Relaxed surfaces of SnGe3O8 (Cmmm)

Miller indices refer to the conventional cell with roughly a = 6.4 Å, b = 6.4 Å, c = 5.9 Å. A slab's termination, or an adsorbate's site, needn't be the most stable one. Unless it was free, the lattice is the bulk crystal's, which may come from another functional.

A (100) slab (12 Ge, 32 O and 4 Sn atoms), relaxed in r2SCAN:
48
Lattice="5.9197 0 0 0 6.3135 0 0 0 26.3867" pbc="T T F"
O 0 0 7.092
O 2.96 0 7.088
Ge 1.503 0 8.142
Ge 4.417 0 8.142
O 1.59 1.951 8.237
O 4.33 1.951 8.237
O 1.59 4.363 8.237
O 4.33 4.363 8.237
Sn 0 3.157 8.487
Ge 2.96 3.157 8.606
O 0 0 9.463
O 2.96 0 9.584
O 2.96 3.157 10.401
O 0 3.157 10.481
Ge 2.96 0 11.447
Sn 0 0 11.471
O 1.573 1.275 11.583
O 4.347 1.275 11.583
O 1.573 5.039 11.583
O 4.347 5.039 11.583
Ge 1.51 3.157 11.701
Ge 4.409 3.157 11.701
O 0 3.157 12.831
O 2.96 3.157 12.884
O 2.96 0 13.503
O 0 0 13.556
Ge 1.51 0 14.685
Ge 4.409 0 14.685
O 1.573 1.882 14.804
O 4.347 1.882 14.804
O 1.573 4.432 14.804
O 4.347 4.432 14.804
Sn 0 3.157 14.915
Ge 2.96 3.157 14.939
O 0 0 15.906
O 2.96 0 15.986
O 2.96 3.157 16.803
O 0 3.157 16.924
Ge 2.96 0 17.781
Sn 0 0 17.9
O 1.59 1.206 18.15
O 4.33 1.206 18.15
O 1.59 5.108 18.15
O 4.33 5.108 18.15
Ge 1.503 3.157 18.245
Ge 4.417 3.157 18.245
O 0 3.157 19.295
O 2.96 3.157 19.299

A (010) slab (12 Ge, 32 O and 4 Sn atoms), relaxed in r2SCAN:
48
Lattice="5.9197 0 0 0 6.4078 0 0 0 26.2788" pbc="T T F"
O 1.608 0 7.044
O 4.312 0 7.044
Sn 0 0 8.154
Ge 2.96 0 8.187
O 2.96 2.03 8.263
O 0 2.071 8.317
O 0 4.337 8.317
O 2.96 4.378 8.263
Ge 1.509 3.204 8.572
Ge 4.411 3.204 8.572
O 1.555 0 9.591
O 4.364 0 9.591
O 1.565 3.204 10.366
O 4.355 3.204 10.366
Ge 1.518 0 11.43
Ge 4.401 0 11.43
O 0 1.174 11.546
O 2.96 1.261 11.52
O 2.96 5.147 11.52
O 0 5.234 11.546
Sn 0 3.204 11.693
Ge 2.96 3.204 11.66
O 1.591 3.204 12.898
O 4.329 3.204 12.898
O 1.591 0 13.381
O 4.329 0 13.381
Sn 0 0 14.586
Ge 2.96 0 14.619
O 0 2.03 14.733
O 0 4.378 14.733
O 2.96 1.943 14.758
Ge 1.518 3.204 14.849
Ge 4.401 3.204 14.849
O 2.96 4.465 14.758
O 1.565 0 15.913
O 4.355 0 15.913
O 1.555 3.204 16.688
O 4.364 3.204 16.688
Ge 1.509 0 17.706
Ge 4.411 0 17.706
O 0 1.133 17.962
O 2.96 1.174 18.015
O 2.96 5.234 18.015
O 0 5.275 17.962
Sn 0 3.204 18.125
Ge 2.96 3.204 18.092
O 1.608 3.204 19.235
O 4.312 3.204 19.235

A (110) slab (9 Ge, 24 O and 3 Sn atoms), relaxed in r2SCAN with the first 15 atoms held:
36
Lattice="4.4978 0 0 0 5.9197 0 0 0 27.2993" pbc="T T F"
O 0.821 1.577 11.165
O 0.821 4.343 11.165
O 3.038 2.96 11.637
O 2.978 0 11.696
Ge 2.149 1.521 12.513
Ge 2.149 4.399 12.513
O 1.319 0 13.33
O 1.26 2.96 13.388
O 3.477 1.577 13.861
O 3.477 4.343 13.861
Sn 4.364 0 14.761
Ge 4.364 2.96 14.761
O 0.754 1.577 15.662
O 0.754 4.343 15.662
O 2.971 2.96 16.135
O 2.751 2.96 7.027
O 2.918 0 7.107
Ge 2.3 1.491 8.013
Ge 2.3 4.429 8.013
O 1.255 0 8.749
O 1.176 2.96 8.825
O 3.483 1.575 9.4
O 3.483 4.345 9.4
Sn 4.432 0 10.27
Ge 4.44 2.96 10.256
O 2.905 0 16.186
Ge 2.085 1.507 17.006
Ge 2.085 4.413 17.006
O 1.197 0 17.802
O 1.153 2.96 17.842
O 3.29 1.561 18.421
O 3.29 4.359 18.421
Ge 4.41 2.96 19.197
Sn 4.346 0 19.314
O 0.424 1.621 20.275
O 0.424 4.299 20.275

A (221) slab (15 Ge, 40 O and 5 Sn atoms), relaxed in r2SCAN with the first 22 atoms held:
60
Lattice="4.4978 0 0 0.0667 12.6648 0 0 0 24.8399" pbc="T T F"
Ge 4.431 6.704 10.575
O 2.978 3.429 10.862
O 0.821 5.091 10.926
Ge 2.149 1.717 11.086
O 3.544 11.265 11.344
O 1.26 0.061 11.394
Sn 4.431 9.471 11.626
O 3.038 6.216 11.859
O 0.821 7.677 11.908
Ge 2.149 4.56 12.166
O 3.477 1.186 12.326
O 1.319 2.848 12.39
Ge 4.431 12.238 12.677
O 2.978 8.963 12.964
O 0.821 10.625 13.028
Ge 2.149 7.251 13.188
O 3.477 4.134 13.446
O 1.26 5.594 13.496
Sn 4.364 2.34 13.728
O 0.754 0.546 14.01
O 3.038 11.75 13.961
Ge 2.149 10.094 14.268
O 3.838 0.138 7.036
O 1.104 9.446 7.421
O 2.876 7.682 7.618
Sn 0.118 11.063 7.569
O 3.747 2.691 7.996
O 1.292 4.799 7.955
Ge 2.151 6.233 8.296
Ge 4.303 1.118 8.542
O 3.124 10.554 8.78
O 1.062 12.301 8.806
Ge 2.195 8.899 8.867
O 3.514 5.685 9.317
O 1.163 7.319 9.334
Sn 0.031 3.906 9.372
O 0.932 2.121 9.749
O 3.1 0.63 9.813
Ge 2.22 11.68 10.117
O 3.474 8.322 10.227
O 1.338 10.017 10.212
O 3.462 6.744 14.534
O 1.263 8.384 14.557
Ge 4.399 5.145 14.698
O 0.863 3.531 15.04
O 3.018 1.819 15.146
Ge 2.138 0.154 15.437
O 3.374 9.596 15.502
O 1.259 11.166 15.571
O 3.219 4.445 15.965
O 0.834 6.067 16.099
Sn 4.336 7.872 16.099
Ge 1.952 2.841 16.306
Ge 4.313 10.734 16.54
O 1.269 1.239 16.659
O 3.396 12.162 16.749
Ge 2.259 5.478 17.028
O 0.398 9.329 17.424
O 3.049 6.945 17.458
O 1.664 3.946 17.735
